Relaxed point defects in Sn2Ca5Te8 (Immm)

Each is one defect in a periodic cell, named by the atoms that it adds and removes. Nearby atoms may have rearranged, and its site needn't be the most stable one. Unless it was free, the lattice is the bulk crystal's, which may come from another functional.

One Ca vacancy (Ca19Sn8Te32), relaxed in r2SCAN:
59
Lattice="-8.9376 -9.0268 0 17.8753 0 0 0 0 12.7514" pbc="T T T"
Te -6.763 -6.896 0
Te -2.175 -6.896 0
Te 2.086 -6.894 0
Te 6.852 -6.894 0
Ca 0 -4.513 0
Ca 8.938 -4.513 0
Te -2.086 -2.133 0
Te 2.175 -2.131 0
Te 6.763 -2.131 0
Te 11.023 -2.133 0
Sn 0.036 0 0
Sn 4.469 0 0
Sn 8.902 0 0
Sn 13.406 0 0
Te 0.014 0 3.01
Te 4.469 0 3.027
Te 8.923 0 3.01
Ca -6.686 -6.77 3.208
Ca -2.252 -6.77 3.208
Ca 2.232 -6.775 3.185
Ca 6.706 -6.775 3.185
Te 0 -4.513 3.202
Te 8.938 -4.513 3.202
Ca 2.252 -2.256 3.208
Ca 6.686 -2.256 3.208
Ca 11.169 -2.252 3.185
Ca 15.644 -2.252 3.185
Te 13.406 0 3.197
Te 4.469 -4.529 3.355
Te 13.406 -4.498 3.355
Te 2.332 -6.652 6.376
Te 6.605 -6.652 6.376
Te -2.335 -6.595 6.376
Te 11.272 -6.595 6.376
Sn -4.469 -4.525 6.376
Sn 0 -4.513 6.376
Sn 4.469 -4.502 6.376
Sn 8.938 -4.513 6.376
Te -2.332 -2.374 6.376
Te 2.335 -2.432 6.376
Te 6.603 -2.432 6.376
Te 11.27 -2.374 6.376
Ca 13.406 0 6.376
Te 4.469 -4.529 9.396
Te 13.406 -4.498 9.396
Ca -6.686 -6.77 9.544
Ca -2.252 -6.77 9.544
Te 0 -4.513 9.549
Te 8.938 -4.513 9.549
Ca 2.252 -2.256 9.544
Ca 6.686 -2.256 9.544
Ca 2.232 -6.775 9.566
Ca 6.706 -6.775 9.566
Ca 11.169 -2.252 9.566
Ca 15.644 -2.252 9.566
Te 13.406 0 9.555
Te 0.014 0 9.742
Te 4.469 0 9.725
Te 8.923 0 9.742
